Relaxed structures: Pm-3n V3Ge(111) on Fm-3m Cu(111)

1 cell of V3Ge(111) on 7 of Cu(111), with [10-1] along [2-31]; the film is strained by −0.2% and −0.2% in the plane and +0.2% along its normal. The learned potential PET-MAD placed the film on the substrate, for up to three pairs of terminations. DFT then relaxed up to 6 Å on each side of the interface, with the rest of the substrate held and the rest of the film rigid, and the same atoms of each slab alone.

The interface (42 Cu, 9 Ge and 27 V atoms), relaxed in r2SCAN+rVV10:
78
Lattice="-1.262 6.5574 0 -5.0479 -4.3716 0 0 0 38.4" pbc="T T F"
Cu -5.047 -1.462 7.543
Cu -2.523 -1.462 7.543
Cu -3.785 0.724 7.543
Cu -1.261 0.724 7.543
Cu -5.047 2.91 7.543
Cu -2.523 2.91 7.543
Cu -1.261 5.095 7.543
Cu -5.048 -2.92 9.57
Cu -3.786 -0.734 9.57
Cu -1.262 -0.734 9.57
Cu -5.048 1.452 9.57
Cu -2.524 1.452 9.57
Cu -3.786 3.638 9.57
Cu -1.262 3.638 9.57
Cu -3.781 -2.184 11.603
Cu -5.043 0.002 11.603
Cu -2.519 0.002 11.603
Cu -6.305 2.188 11.603
Cu -3.781 2.188 11.603
Cu -1.257 2.188 11.603
Cu -2.519 4.374 11.603
Cu -5.043 -1.47 13.642
Cu -2.517 -1.445 13.642
Cu -3.8 0.731 13.643
Cu -2.524 2.916 13.635
Cu -1.266 0.729 13.665
Cu -5.047 2.918 13.664
Cu -1.258 5.097 13.665
Cu -5.059 -2.948 15.728
Cu -3.784 -0.734 15.664
Cu -1.229 -0.733 15.721
Cu -5.062 1.476 15.725
Cu -2.555 1.455 15.677
Cu -1.244 3.604 15.679
Cu -3.761 3.667 15.674
Cu -3.796 -2.2 17.699
Cu -5.043 0.023 17.701
Cu -2.498 -0.013 17.696
Cu -1.319 2.085 17.741
Cu -3.835 2.286 17.729
Cu -2.401 4.364 17.733
Cu -6.301 2.184 18.644
V -5.061 -1.58 19.726
V -2.384 -1.414 19.729
V -3.867 0.829 19.728
Ge -2.509 2.921 20.312
V -3.827 -3.231 20.815
V -1.579 0.486 20.823
V -5.919 0.568 20.824
Ge -3.773 -0.722 21.734
V -3.811 1.843 22.273
V -0.928 2.334 22.274
V -2.797 4.586 22.275
Ge -6.296 2.193 22.951
V -3.458 -2.402 23.634
V -5.388 -0.157 23.631
V -2.475 0.393 23.633
Ge -2.512 2.922 24.306
V -5.352 -2.724 24.999
V -4.722 1.648 24.999
V -2.512 5.474 24.999
Ge -3.775 -0.719 25.684
V -2.192 1.269 26.342
V -4.107 3.472 26.338
V -1.241 4.031 26.339
Ge -5.037 -4.361 27.042
V -5.051 -1.837 27.708
V -2.168 -1.263 27.709
V -4.108 0.945 27.708
Ge -2.514 2.927 28.309
V -1.552 0.659 29.104
V -4.956 3.227 29.106
V -1.033 4.891 29.108
Ge -3.774 -0.718 29.674
V -3.693 1.806 30.346
V -0.955 2.464 30.345
V -2.888 4.508 30.348
Ge -5.038 -4.354 31.021

The strained slab of Pm-3n V3Ge(111) alone (9 Ge and 27 V atoms), relaxed in r2SCAN+rVV10:
36
Lattice="-1.262 6.5574 0 -5.0479 -4.3716 0 0 0 25.6" pbc="T T F"
V -5.024 -1.556 7.122
V -2.432 -1.386 7.122
V -3.88 0.774 7.122
Ge -2.515 2.919 7.667
V -3.843 -3.166 8.329
V -1.627 0.437 8.329
V -5.858 0.559 8.329
Ge -3.776 -0.724 9.183
V -3.81 1.822 9.654
V -0.917 2.344 9.65
V -2.815 4.59 9.653
Ge -6.299 2.192 10.393
V -3.453 -2.401 11.075
V -5.388 -0.163 11.076
V -2.483 0.395 11.074
Ge -2.512 2.921 11.72
V -5.352 -2.727 12.424
V -4.722 1.646 12.423
V -2.512 5.471 12.423
Ge -3.775 -0.722 13.108
V -2.192 1.266 13.766
V -4.107 3.47 13.763
V -1.241 4.029 13.763
Ge -6.299 2.194 14.466
V -5.051 -1.84 15.133
V -2.168 -1.265 15.133
V -4.108 0.942 15.132
Ge -2.514 2.924 15.733
V -1.552 0.657 16.528
V -4.956 3.225 16.53
V -1.033 4.889 16.533
Ge -3.774 -0.721 17.098
V -3.693 1.804 17.77
V -0.955 2.462 17.769
V -2.888 4.505 17.773
Ge -5.038 -4.356 18.446

The interface (42 Cu, 9 Ge and 27 V atoms), relaxed in r2SCAN+rVV10:
78
Lattice="-1.262 6.5574 0 -5.0479 -4.3716 0 0 0 36" pbc="T T F"
Cu -5.047 -1.462 6.504
Cu -2.523 -1.462 6.504
Cu -3.785 0.724 6.504
Cu -1.261 0.724 6.504
Cu -5.047 2.91 6.504
Cu -2.523 2.91 6.504
Cu -1.261 5.095 6.504
Cu -5.048 -2.92 8.532
Cu -3.786 -0.734 8.532
Cu -1.262 -0.734 8.532
Cu -5.048 1.452 8.532
Cu -2.524 1.452 8.532
Cu -3.786 3.638 8.532
Cu -1.262 3.638 8.532
Cu -3.781 -2.184 10.564
Cu -5.043 0.002 10.564
Cu -2.519 0.002 10.564
Cu -6.305 2.188 10.564
Cu -3.781 2.188 10.564
Cu -1.257 2.188 10.564
Cu -2.519 4.374 10.564
Cu -5.05 -1.48 12.628
Cu -2.503 -1.445 12.606
Cu -3.779 0.727 12.587
Cu -1.231 0.734 12.632
Cu -5.059 2.932 12.635
Cu -2.541 2.916 12.612
Cu -1.248 5.078 12.602
Cu -3.782 -0.746 14.605
Cu -2.497 1.437 14.619
Cu -5.031 1.459 14.608
Cu -1.168 -0.746 14.651
Cu -1.286 3.572 14.66
Cu -3.804 3.701 14.67
Cu -5.034 -2.915 14.881
Cu -2.438 -0.098 16.544
Cu -5.088 -0.048 16.551
Cu -3.765 2.246 16.55
Cu -2.487 4.34 16.768
Cu -6.183 2.148 16.949
Cu -1.338 2.051 17.048
Cu -3.82 -2.101 17.06
Ge -3.71 0.706 18.368
V -1.408 -0.641 18.899
V -3.668 3.36 18.901
V -0.965 3.756 18.895
Ge -4.953 -2.941 19.477
V -3.312 -0.99 20.161
V -5.354 1.223 20.171
V -2.412 1.881 20.163
Ge -2.43 4.347 20.953
V -5.253 -1.283 21.522
V -1.191 0.344 21.524
V -4.63 3.054 21.522
Ge -3.691 0.705 22.207
V -2.771 -1.649 22.89
V -2.111 2.678 22.89
V -1.141 5.46 22.888
Ge -4.952 -2.937 23.568
V -4.952 -0.386 24.26
V -2.114 0.16 24.26
V -4.007 2.345 24.26
Ge -2.428 4.351 24.95
V -3.665 -1.821 25.577
V -5.895 1.949 25.581
V -1.514 1.993 25.577
Ge -3.691 0.708 26.288
V -1.529 -0.56 27.006
V -3.674 3.215 27.004
V -0.822 3.84 27.004
Ge -4.952 -2.933 27.467
V -3.474 -0.969 28.368
V -5.255 1.359 28.365
V -2.344 1.738 28.366
Ge -2.427 4.351 29.018
V -5.33 -1.445 29.527
V -0.994 0.362 29.525
V -4.731 3.22 29.525

The strained slab of Pm-3n V3Ge(111) alone (9 Ge and 27 V atoms), relaxed in r2SCAN+rVV10:
36
Lattice="-1.262 6.5574 0 -5.0479 -4.3716 0 0 0 25.6" pbc="T T F"
Ge -3.67 0.697 7.17
V -1.367 -0.553 7.849
V -0.864 3.696 7.849
V -3.739 3.314 7.851
Ge -4.932 -2.946 8.513
V -3.275 -0.969 9.045
V -5.312 1.184 9.046
V -2.427 1.875 9.046
Ge -2.41 4.341 9.847
V -5.239 -1.269 10.464
V -1.181 0.321 10.466
V -4.59 3.036 10.463
Ge -3.669 0.697 11.136
V -2.749 -1.66 11.807
V -2.088 2.673 11.805
V -1.123 5.454 11.804
Ge -4.931 -2.944 12.491
V -4.929 -0.394 13.182
V -2.091 0.152 13.182
V -3.984 2.337 13.183
Ge -2.405 4.343 13.872
V -3.642 -1.829 14.499
V -5.872 1.941 14.503
V -1.492 1.985 14.5
Ge -3.668 0.7 15.21
V -1.506 -0.568 15.928
V -3.652 3.207 15.926
V -0.799 3.832 15.926
Ge -4.929 -2.941 16.389
V -3.452 -0.977 17.29
V -5.232 1.351 17.288
V -2.322 1.73 17.289
Ge -2.405 4.343 17.941
V -5.307 -1.453 18.449
V -0.971 0.354 18.447
V -4.708 3.212 18.448
